Relaxed structures from a DFT study of these cases:
- an O vacancy with added 2 H near the interface of amorphous HfO2 on amorphous InGa3Zn2O8
- an O vacancy near the interface of amorphous HfO2 on amorphous InGa3Zn2O8

They can include metastable forms and reference structures, such as a clean host or a free molecule. Learned potentials proposed many of the starting structures, and made any amorphous part.

A periodic cell (Ga30H2Hf40In10O159Zn20), relaxed in r2SCAN:
261
Lattice="11 0 0 0 11 0 0 0 25.96" pbc="T T T"
Ga 0.871 4.829 0.22
O 0.643 1.32 0.359
Ga 1.83 9.335 0.549
O 4.286 10.983 0.634
O 4.535 5.722 0.701
O 0.617 7.972 0.759
O 10.275 5.805 0.948
O 3.48 8.453 0.895
Zn 4.778 1.879 1.001
In 9.733 2.44 1.089
O 7.688 9.969 1.309
Zn 7.287 0.858 1.725
O 1.848 5.494 1.687
O 7.183 5.865 1.703
Zn 7.092 7.97 1.795
In 9.78 9.832 1.837
O 1.02 10.341 1.906
Ga 1.398 1.285 2.124
O 6.241 2.607 2.119
Zn 5.75 4.559 2.14
Ga 4.506 9.771 2.087
O 3.154 2.018 2.156
Ga 0.516 6.766 2.271
O 9.068 7.79 2.286
O 0.584 3.038 2.351
O 9.328 0.869 2.459
O 8.879 3.715 2.536
Ga 8.897 5.594 2.528
In 3.472 6.764 2.474
Zn 2.655 3.826 2.708
O 5.237 8.073 2.842
O 5.756 0.05 2.971
O 1.706 7.863 3.142
O 4.25 4.905 3.37
O 3.325 10.161 3.45
Zn 7.584 2.812 3.646
O 10.589 5.792 3.555
Zn 4.044 0.995 3.699
Ga 1.488 9.664 3.729
Ga 0.174 4.062 3.877
O 1.165 0.755 4.031
O 10.312 9.645 3.977
O 8.159 6.069 4.26
In 10.076 0.796 4.513
In 9.071 7.952 4.479
Ga 6.739 10.654 4.463
O 1.906 4.258 4.55
Ga 5.455 7.896 4.706
O 7.11 8.888 4.66
O 7.996 1.006 4.91
O 3.442 6.894 4.871
O 10.226 2.966 5.011
O 6.579 3.575 5.052
O 3.681 1.982 5.238
Ga 3.468 5.049 5.169
Ga 7.197 5.199 5.52
O 1.614 9.333 5.594
O 5.865 6.433 5.701
O 5.868 0.226 5.983
In 1.899 1.26 5.998
Zn 5.065 2.9 6.137
Ga 2.75 8.032 6.123
O 4.568 8.695 6.341
O 9.711 7.925 6.459
O 10.81 0.345 6.559
Zn 10.997 9.339 6.678
Ga 7.436 1.125 6.758
Ga 10.437 3.404 6.785
O 4.067 4.511 6.852
Ga 4.725 10.384 7.119
O 10.493 5.168 7.238
O 1.076 2.708 7.284
O 7.88 5.216 7.262
O 3.025 0.052 7.405
Zn 5.636 7.222 7.407
O 6.28 2.336 7.565
O 9.08 2.327 7.562
Ga 9.09 6.622 7.6
O 2.031 7.452 7.725
O 8.286 10.773 7.787
Ga 9.907 0.643 8.215
Zn 0.936 5.884 8.157
O 7.36 7.651 8.265
In 7.677 3.616 8.633
O 0.367 9.822 8.678
O 5.727 10.432 8.662
Ga 4.205 4.649 8.764
Ga 7.414 9.438 8.848
O 4.535 6.626 8.894
Ga 2.174 10.331 8.876
Zn 1.777 2.583 8.991
Zn 5.411 1.526 9.182
O 3.758 2.869 9.23
O 10.19 6.886 9.198
Ga 2.835 7.394 9.471
O 2.342 5.466 9.561
O 3.437 9.179 9.582
O 6.006 4.58 9.695
O 1.952 0.748 10.005
O 7.155 2.022 10.031
Ga 10.698 8.645 9.987
O 9.895 1.038 10.072
O 8.919 9.296 10.106
In 6.292 6.644 10.199
O 8.857 4.139 10.46
O 6.379 8.848 10.527
Ga 9.539 5.863 10.639
O 1.096 3.128 10.725
O 1.319 7.832 10.674
Ga 4.816 9.924 10.672
O 4.869 0.752 10.895
Ga 8.261 0.95 11.001
Zn 0.479 0.362 11.136
O 8.131 6.819 11.245
In 3.272 1.996 11.265
Ga 1.776 4.811 11.255
Zn 7.025 3.471 11.421
Ga 7.925 8.751 11.647
O 10.976 5.351 11.69
In 10.225 3.094 11.864
O 3.381 4.032 11.857
O 4.974 6.699 11.861
O 10.978 9.557 11.911
O 7.917 10.639 12.257
O 4.396 9.415 12.393
O 8.127 2.121 12.529
Ga 4.651 5.089 12.56
Ga 1.038 8.08 12.566
O 10.778 1.228 12.762
O 2.609 0.939 12.944
O 2.027 6.366 12.947
O 6.227 4.213 12.962
Zn 5.558 8.093 13.157
Zn 9.858 10.49 13.177
O 0.939 3.618 13.396
O 7.447 8.294 13.359
H 8.546 4.769 13.484
O 10.488 7.348 13.557
Zn 3.339 10.253 13.646
O 9.395 4.358 13.717
Hf 0.29 5.489 13.854
Hf 7.276 0.875 14.093
Hf 1.291 1.797 14.159
O 1.988 8.659 14.158
O 4.3 5.278 14.447
Zn 8.834 7.657 14.465
O 5.556 2.06 14.676
Hf 3.131 6.954 14.753
O 8.787 10.674 14.774
Hf 5.803 4.059 15.024
O 4.858 7.989 14.986
O 0.524 0.017 15.188
O 6.019 10.643 15.276
O 8.226 2.128 15.396
O 1.594 5.673 15.417
O 2.739 2.349 15.537
O 10.838 2.43 15.551
O 7.434 5.029 15.581
H 10.146 5.702 15.579
O 3.231 10.56 15.568
Hf 9.227 3.887 15.919
Hf 9.8 0.803 16.116
Hf 4.528 0.989 16.118
O 7.961 7.848 16.145
Hf 1.466 9.522 16.19
Hf 6.154 8.87 16.41
O 2.642 7.655 16.652
O 10.925 7.99 16.663
O 5.439 3.949 17.006
O 0.035 4.173 17.129
Hf 1.832 3.043 17.211
Hf 0.857 6.263 17.234
O 5.493 7.177 17.532
O 10.226 10.337 17.486
O 5.908 1.196 17.591
O 8.504 4.279 17.711
Hf 6.868 5.628 17.77
Hf 9.135 8.471 17.758
O 7.526 9.733 17.841
O 9.462 1.825 17.889
O 3.491 1.922 17.914
O 4.964 9.689 17.933
O 2.168 10.052 17.924
O 2.298 4.841 18.075
O 1 1.738 18.471
Hf 3.697 8.085 18.456
O 8.257 6.836 18.674
Hf 5.295 2.851 18.794
Hf 10.095 3.635 18.96
O 10.788 5.754 18.953
O 1.663 7.474 18.989
Hf 10.103 0.404 19.238
Hf 6.426 10.949 19.215
Hf 2.697 0.488 19.332
O 6.102 4.774 19.388
O 10.164 8.428 19.538
O 3.859 6.489 19.725
O 6.937 2.082 19.768
O 4.643 0.919 19.974
Hf 1.814 5.604 20.013
O 3.263 9.418 20.1
O 8.394 10.788 20.094
O 0.801 10.793 20.181
O 0.781 3.857 20.302
O 8.87 4.509 20.264
O 4.223 3.447 20.438
O 9.894 2.061 20.461
Hf 9.484 6.492 20.468
Hf 0.977 8.775 20.553
O 6.166 9.756 20.929
O 2.378 1.619 21.099
Hf 4.777 5.322 21.209
Hf 7.618 3.235 21.293
O 0.442 6.776 21.285
O 8.075 7.689 21.299
Hf 0.567 2.258 21.572
O 2.688 5.574 21.799
Hf 8.135 9.625 21.809
Hf 4.392 9.038 21.879
O 10.32 9.466 21.922
Hf 4.219 2.014 22.019
O 6.673 4.893 21.968
O 5.332 7.179 22.021
O 2.298 8.43 22.16
O 9.17 5.719 22.444
O 6.241 2.119 22.475
O 4.226 10.959 22.503
O 8.71 2.825 22.934
O 4.283 3.971 22.911
Hf 7.27 6.675 22.955
O 0.478 3.482 23.118
Hf 1.643 6.757 23.13
O 0.457 0.922 23.226
O 7.261 8.692 23.488
O 8.713 10.75 23.477
Hf 10.698 10.133 23.763
Hf 9.646 4.402 23.902
O 3.17 1.708 23.993
O 0.307 8.175 23.953
O 4.309 8.916 24.006
Hf 7.106 2.18 24.406
O 5.826 5.954 24.446
O 3.13 6.368 24.41
O 0.324 5.775 24.523
O 6.074 0.289 24.646
Hf 3.921 10.85 24.553
Hf 1.277 2.191 24.672
O 8.516 6.478 24.711
Hf 4.164 4.48 24.816
O 1.917 10.255 24.924
O 8.034 3.893 25.081
Hf 7.518 9.973 25.159
O 5.427 2.973 25.38
Hf 10.192 7.345 25.423
Hf 4.67 7.45 25.373
O 10.679 3.483 25.514
O 2.34 3.821 25.465
O 9.624 9.398 25.511
O 8.214 1.233 25.845
Zn 7.197 5.452 25.821
O 6.338 8.369 25.938

A periodic cell (Ga30H2Hf40In10O159Zn20), relaxed in r2SCAN:
261
Lattice="11 0 0 0 11 0 0 0 25.96" pbc="T T T"
Ga 0.882 4.809 0.233
O 0.658 1.306 0.336
Ga 1.84 9.321 0.55
O 4.287 10.98 0.63
O 4.531 5.709 0.686
O 0.668 7.923 0.728
O 10.286 5.79 0.935
O 3.494 8.452 0.89
Zn 4.778 1.876 1.016
In 9.72 2.448 1.087
O 7.693 9.951 1.316
Zn 7.291 0.85 1.742
O 1.857 5.486 1.696
O 7.187 5.877 1.705
Zn 7.099 7.972 1.809
In 9.782 9.836 1.846
O 1.014 10.331 1.891
Ga 1.394 1.289 2.11
O 6.244 2.612 2.117
Ga 4.512 9.776 2.092
O 3.152 2.019 2.156
Zn 5.758 4.561 2.152
O 0.572 3.041 2.331
Ga 0.515 6.761 2.269
O 9.095 7.779 2.286
O 9.322 0.874 2.454
O 8.867 3.719 2.536
Ga 8.895 5.595 2.547
In 3.466 6.773 2.49
Zn 2.671 3.826 2.712
O 5.238 8.078 2.841
O 5.755 0.059 2.973
O 1.694 7.875 3.134
O 4.256 4.917 3.369
O 3.32 10.166 3.441
O 10.591 5.784 3.551
Zn 4.029 0.997 3.715
Zn 7.574 2.822 3.661
Ga 1.479 9.68 3.723
Ga 0.179 4.058 3.873
O 1.165 0.772 4.016
O 10.307 9.661 3.977
O 8.159 6.074 4.274
In 10.075 0.817 4.509
O 1.911 4.247 4.544
In 9.067 7.965 4.481
Ga 6.738 10.679 4.474
O 7.111 8.909 4.647
Ga 5.457 7.921 4.708
O 7.996 1.031 4.917
O 3.429 6.9 4.861
O 10.214 2.986 5.013
O 6.561 3.595 5.057
Ga 3.464 5.058 5.172
O 3.68 1.993 5.25
Ga 7.184 5.213 5.54
O 1.601 9.354 5.581
O 5.867 6.467 5.71
O 5.873 0.249 5.994
In 1.881 1.308 6.007
Ga 2.73 8.047 6.103
Zn 5.055 2.92 6.165
O 4.546 8.718 6.323
O 10.799 0.387 6.543
O 9.695 7.958 6.461
Zn 10.983 9.377 6.657
Ga 7.455 1.149 6.775
Ga 10.398 3.433 6.79
O 4.071 4.549 6.852
Ga 4.7 10.408 7.105
O 10.46 5.201 7.239
O 1.043 2.75 7.293
O 7.853 5.231 7.287
O 3.001 0.074 7.401
Zn 5.612 7.253 7.414
O 9.065 2.35 7.594
O 6.286 2.35 7.582
Ga 9.06 6.649 7.593
O 1.979 7.481 7.69
O 8.294 10.803 7.829
Ga 9.931 0.661 8.242
Zn 0.887 5.908 8.187
O 7.348 7.685 8.267
O 5.718 10.425 8.637
In 7.645 3.639 8.693
O 0.311 9.931 8.663
Ga 4.183 4.689 8.778
O 4.501 6.674 8.901
Ga 7.396 9.465 8.867
Ga 2.143 10.406 8.894
Zn 1.707 2.697 9.019
O 3.725 2.895 9.147
Zn 5.436 1.513 9.16
O 10.126 6.949 9.191
Ga 2.785 7.434 9.418
O 2.283 5.525 9.569
O 3.394 9.216 9.565
O 5.964 4.625 9.686
O 1.931 0.835 10.006
Ga 10.643 8.73 9.954
O 9.877 1.106 10.116
O 7.121 2.064 10.106
In 6.294 6.674 10.186
O 8.894 9.401 10.183
O 8.767 4.203 10.514
O 6.359 8.862 10.529
Ga 9.475 5.925 10.637
O 1.25 7.93 10.579
Ga 4.794 9.915 10.658
O 4.83 0.734 10.823
O 1.051 3.203 10.77
Ga 8.238 0.926 11.006
Zn 0.471 0.56 11.188
In 3.331 2.079 11.163
Ga 1.774 4.892 11.338
O 8.105 6.911 11.258
Zn 7.043 3.453 11.578
O 3.451 4.118 11.661
O 10.917 5.404 11.653
Ga 7.885 8.832 11.714
In 10.174 3.161 11.918
O 5.104 6.671 11.921
O 0.103 9.76 11.918
O 7.619 10.707 12.246
O 4.34 9.38 12.372
O 8.278 2.109 12.532
Ga 4.697 5.059 12.542
Ga 1.082 8.179 12.457
O 2.015 6.464 12.786
O 0.015 1.447 12.945
O 2.856 1.158 12.977
O 5.974 3.873 13.098
Zn 5.568 8.116 13.165
O 1.26 3.911 13.383
O 10.51 7.545 13.368
O 7.459 8.333 13.429
Zn 10.382 10.527 13.497
Zn 3.364 10.377 13.573
O 9.607 4.258 13.748
Hf 0.088 5.635 13.75
Hf 7.418 0.835 14.048
Hf 1.609 2.171 14.104
O 2.019 8.734 14.094
O 4.068 5.26 14.337
Zn 8.825 7.52 14.436
Hf 3.044 6.966 14.617
O 8.93 10.766 14.755
O 5.75 1.859 14.885
O 4.819 7.917 14.964
Hf 5.186 3.788 15.147
H 9.527 6.098 15.156
O 6.203 10.455 15.246
O 0.486 10.898 15.154
O 8.501 2.206 15.335
O 1.377 5.913 15.302
O 3.221 2.779 15.475
O 3.167 10.732 15.487
Hf 8.658 4.205 15.569
O 6.855 5.006 15.587
O 0.623 2.323 15.932
Hf 9.975 0.941 16.109
Hf 1.568 9.527 16.106
H 0.103 3.767 16.159
O 7.974 7.83 16.177
Hf 4.827 0.589 16.274
Hf 6.153 8.709 16.341
O 10.604 4.475 16.642
O 2.629 7.641 16.604
O 10.891 8.082 16.675
Hf 2.159 2.861 17.25
O 5.217 3.905 17.177
Hf 0.851 6.401 17.182
O 4.796 9.768 17.537
O 9.973 10.439 17.501
O 8.324 4.29 17.591
O 5.418 7.193 17.604
O 6.143 1.153 17.714
Hf 6.724 5.582 17.825
Hf 9.051 8.492 17.793
O 3.639 1.665 17.888
O 9.642 1.93 17.869
O 2.158 9.978 17.923
O 2.089 4.737 17.953
O 7.358 9.578 18.007
Hf 3.658 8.103 18.409
O 1.167 1.644 18.55
O 8.174 6.804 18.686
Hf 10.007 3.734 18.798
O 10.739 5.742 18.82
Hf 5.363 2.762 18.884
O 1.651 7.467 18.964
Hf 10.208 0.483 19.234
Hf 2.756 0.388 19.378
Hf 6.594 10.974 19.358
O 6.08 4.719 19.473
O 10.129 8.358 19.544
O 3.794 6.385 19.648
O 7.041 2.072 19.87
O 4.732 0.896 20.022
Hf 1.79 5.584 19.964
O 3.446 9.393 20.048
O 8.816 4.493 20.142
O 8.519 10.781 20.138
O 0.738 3.866 20.214
O 0.834 10.708 20.18
O 9.902 2.11 20.447
O 4.177 3.39 20.423
Hf 9.436 6.454 20.415
Hf 0.892 8.717 20.574
O 6.251 9.757 21.014
O 2.394 1.57 21.111
Hf 4.746 5.277 21.188
O 0.41 6.705 21.246
O 8.109 7.655 21.33
Hf 7.691 3.248 21.367
Hf 0.595 2.314 21.53
O 2.655 5.517 21.758
Hf 4.435 9.008 21.887
O 10.366 9.413 21.95
Hf 8.205 9.591 21.86
Hf 4.232 1.987 22.041
O 6.645 4.862 21.99
O 5.336 7.144 21.976
O 2.32 8.37 22.081
O 9.125 5.579 22.371
O 6.257 2.123 22.497
O 4.229 10.931 22.505
O 4.269 3.955 22.902
Hf 7.272 6.625 22.944
O 8.732 2.78 23.006
O 0.493 3.496 23.097
Hf 1.658 6.71 23.108
O 0.465 0.925 23.197
O 7.307 8.651 23.511
O 8.768 10.717 23.501
Hf 10.765 10.125 23.792
Hf 9.644 4.404 23.937
O 0.348 8.149 23.945
O 3.184 1.683 23.999
O 4.315 8.888 24
Hf 7.107 2.161 24.432
O 5.847 5.945 24.446
O 3.154 6.353 24.372
O 0.338 5.753 24.511
O 6.085 0.255 24.635
Hf 1.281 2.182 24.65
Hf 3.932 10.826 24.555
O 8.573 6.4 24.66
Hf 4.171 4.465 24.817
O 1.909 10.229 24.908
O 8.045 3.863 25.136
Hf 7.541 9.958 25.169
O 5.424 2.956 25.379
Hf 10.222 7.33 25.417
Hf 4.683 7.432 25.385
O 10.695 3.463 25.509
O 2.348 3.814 25.455
O 9.662 9.377 25.523
Zn 7.215 5.447 25.828
O 8.213 1.193 25.852
O 6.353 8.351 25.935

A periodic cell (Ga30H2Hf40In10O159Zn20, charge +1, net moment 1 μB), relaxed in r2SCAN:
261
Lattice="11 0 0 0 11 0 0 0 25.96" pbc="T T T"
Ga 0.88 4.822 0.197
O 0.652 1.324 0.385
Ga 1.819 9.351 0.56
O 4.531 5.721 0.735
O 4.302 10.976 0.661
O 0.516 8.068 0.843
O 10.287 5.817 0.948
O 3.455 8.445 0.912
Zn 4.786 1.875 0.999
In 9.756 2.424 1.099
O 7.707 9.957 1.306
Zn 7.298 0.841 1.714
O 1.844 5.502 1.676
O 7.193 5.847 1.702
Zn 7.088 7.961 1.78
In 9.797 9.799 1.825
O 1.054 10.364 1.947
Ga 1.418 1.287 2.14
O 6.239 2.608 2.138
Zn 5.724 4.562 2.085
Ga 4.512 9.766 2.1
O 3.173 2.018 2.187
Ga 0.52 6.765 2.275
O 9.031 7.771 2.334
O 0.603 3.03 2.386
O 9.345 0.848 2.474
Ga 8.902 5.597 2.534
In 3.477 6.757 2.466
O 8.908 3.71 2.555
Zn 2.643 3.832 2.708
O 5.242 8.069 2.854
O 5.779 0.05 2.994
O 1.718 7.847 3.166
O 4.251 4.893 3.38
O 3.353 10.152 3.486
Zn 7.563 2.856 3.629
O 10.597 5.79 3.562
Zn 4.056 0.997 3.716
Ga 1.509 9.657 3.736
Ga 0.171 4.061 3.895
O 10.313 9.63 3.986
O 1.178 0.757 4.073
O 8.179 6.038 4.292
In 10.088 0.787 4.51
In 9.056 7.944 4.488
Ga 6.741 10.646 4.489
O 1.907 4.266 4.572
Ga 5.447 7.879 4.713
O 7.1 8.879 4.7
O 3.482 6.897 4.872
O 8.023 0.964 4.953
O 10.237 2.964 5.041
O 6.604 3.548 5.098
Ga 3.477 5.046 5.168
O 3.69 1.951 5.283
Ga 7.211 5.181 5.55
O 1.627 9.338 5.603
O 5.896 6.433 5.718
O 5.876 0.221 6.011
In 1.901 1.243 6.031
Ga 2.752 8.024 6.111
Zn 5.068 2.89 6.172
O 4.563 8.692 6.349
O 9.729 7.9 6.457
O 10.809 0.33 6.564
Zn 0.008 9.322 6.678
Ga 7.472 1.094 6.786
Ga 10.432 3.383 6.816
O 4.084 4.524 6.846
Ga 4.714 10.376 7.135
O 1.052 2.656 7.327
O 10.508 5.133 7.327
O 7.92 5.188 7.282
O 3.017 0.049 7.447
Zn 5.648 7.228 7.409
O 6.318 2.317 7.576
O 9.093 2.296 7.603
Ga 9.113 6.612 7.614
O 2.013 7.423 7.683
O 8.321 10.745 7.817
Ga 9.952 0.596 8.256
Zn 0.929 5.868 8.261
O 7.391 7.631 8.259
O 5.769 10.381 8.636
In 7.686 3.598 8.677
O 0.342 9.867 8.675
Ga 4.176 4.655 8.78
O 4.535 6.652 8.878
Ga 7.435 9.41 8.864
Ga 2.154 10.386 8.948
Zn 1.706 2.659 9.054
O 3.73 2.853 9.128
Zn 5.464 1.53 9.159
O 10.176 6.94 9.213
Ga 2.839 7.406 9.406
O 3.445 9.197 9.528
O 5.993 4.605 9.603
O 2.355 5.485 9.592
O 1.872 0.778 10.081
O 9.916 1.004 10.103
O 7.178 2.029 10.088
Ga 10.696 8.736 10.052
In 6.298 6.63 10.177
O 8.899 9.339 10.171
O 8.847 4.175 10.459
O 6.386 8.803 10.504
Ga 9.538 5.89 10.634
O 1.354 7.888 10.56
Ga 4.845 9.898 10.627
O 4.834 0.716 10.761
O 1.077 3.232 10.756
Ga 8.296 0.891 11.021
In 3.322 2.018 11.166
O 8.127 6.854 11.233
Zn 0.433 0.419 11.349
Ga 1.839 4.85 11.431
Zn 7.164 3.416 11.542
O 3.551 4.057 11.622
O 10.938 5.423 11.701
Ga 7.889 8.795 11.71
O 5.084 6.701 11.882
O 0.037 9.585 11.881
In 10.236 3.15 11.968
O 7.59 10.661 12.21
O 4.41 9.415 12.346
Ga 1.248 8.105 12.441
O 8.34 2.076 12.504
Ga 4.72 5.074 12.508
O 2.133 6.399 12.783
O 0.086 1.475 12.909
O 2.912 1.098 12.984
O 6.206 4.113 12.971
H 8.323 6.151 13.052
Zn 5.574 8.139 13.166
O 1.385 3.962 13.317
O 7.508 8.271 13.449
O 10.672 7.595 13.476
Zn 3.421 10.32 13.624
Hf 0.166 5.653 13.808
Zn 10.181 9.491 13.777
O 9.811 4.15 13.872
Hf 1.637 2.177 14.034
Hf 7.402 0.74 14.057
O 2.191 8.652 14.054
O 4.244 5.224 14.355
Zn 8.204 6.804 14.58
O 5.766 2.007 14.704
Hf 3.158 6.918 14.685
O 8.842 10.57 14.731
Hf 5.673 3.98 15.028
O 4.909 7.91 14.98
O 0.365 10.485 15.048
O 8.518 2.059 15.296
O 1.492 5.836 15.33
O 6.054 10.583 15.251
H 9.776 5.984 15.365
O 3.158 2.591 15.511
O 7.356 5.018 15.455
O 3.219 10.65 15.538
O 0.569 2.019 15.763
Hf 9.14 3.924 15.793
Hf 9.996 0.727 16.004
Hf 4.615 0.99 16.109
Hf 1.612 9.432 16.148
O 7.852 7.694 16.245
Hf 6.133 8.851 16.448
O 2.704 7.62 16.635
O 10.938 7.977 16.716
O 10.975 4.206 16.89
O 5.492 3.955 17.032
Hf 1.877 2.961 17.151
Hf 0.885 6.262 17.227
O 10.066 10.349 17.489
O 5.962 1.195 17.599
O 5.445 7.173 17.59
O 8.469 4.322 17.659
O 9.601 1.874 17.764
Hf 6.854 5.647 17.823
Hf 9.133 8.435 17.75
O 3.506 1.84 17.884
O 4.912 9.707 17.906
O 7.477 9.659 17.869
O 2.103 10.076 17.915
O 2.238 4.785 18.044
Hf 3.702 8.054 18.48
O 1.056 1.8 18.585
O 8.236 6.828 18.745
Hf 5.303 2.834 18.805
Hf 10.095 3.669 18.86
O 10.783 5.723 18.902
O 1.675 7.45 18.98
Hf 10.095 0.462 19.185
Hf 6.433 10.927 19.21
Hf 2.688 0.481 19.33
O 6.092 4.77 19.424
O 10.163 8.381 19.53
O 3.848 6.442 19.729
O 6.944 2.083 19.771
O 4.652 0.918 19.98
Hf 1.816 5.575 20.011
O 3.26 9.411 20.097
O 8.403 10.788 20.077
O 8.876 4.505 20.223
O 0.754 10.791 20.173
O 0.746 3.876 20.331
O 9.849 2.102 20.412
O 4.202 3.429 20.429
Hf 9.484 6.472 20.465
Hf 0.957 8.771 20.53
O 6.162 9.728 20.908
O 2.378 1.583 21.131
Hf 4.787 5.295 21.211
Hf 7.662 3.223 21.277
O 0.448 6.757 21.272
O 8.095 7.672 21.332
Hf 0.556 2.24 21.521
O 2.69 5.554 21.805
Hf 8.127 9.618 21.792
Hf 4.39 9.026 21.878
O 10.312 9.427 21.927
Hf 4.233 1.991 22.005
O 6.689 4.879 21.976
O 5.322 7.161 22.022
O 2.297 8.422 22.144
O 6.258 2.116 22.479
O 9.167 5.688 22.47
O 4.256 10.944 22.518
O 8.744 2.769 22.922
O 4.292 3.948 22.909
Hf 7.26 6.667 22.957
O 0.501 3.437 23.11
Hf 1.654 6.753 23.11
O 0.448 0.905 23.221
O 7.192 8.711 23.463
O 8.7 10.736 23.468
Hf 10.686 10.125 23.746
Hf 9.692 4.34 23.855
O 3.191 1.695 24.009
O 0.357 8.184 23.985
O 4.283 8.902 24.016
Hf 7.118 2.188 24.4
O 3.118 6.344 24.426
O 0.323 5.766 24.512
O 5.808 5.948 24.464
Hf 3.944 10.844 24.562
O 6.09 0.297 24.679
Hf 1.292 2.152 24.664
O 8.473 6.614 24.734
Hf 4.164 4.463 24.799
O 8.039 3.936 25.011
O 1.933 10.287 24.956
Hf 7.513 9.94 25.137
O 5.441 2.982 25.404
Hf 10.203 7.335 25.406
Hf 4.65 7.439 25.371
O 10.688 3.474 25.52
O 2.345 3.801 25.469
O 9.616 9.403 25.498
Zn 7.228 5.476 25.805
O 8.227 1.284 25.876
O 6.303 8.378 25.956
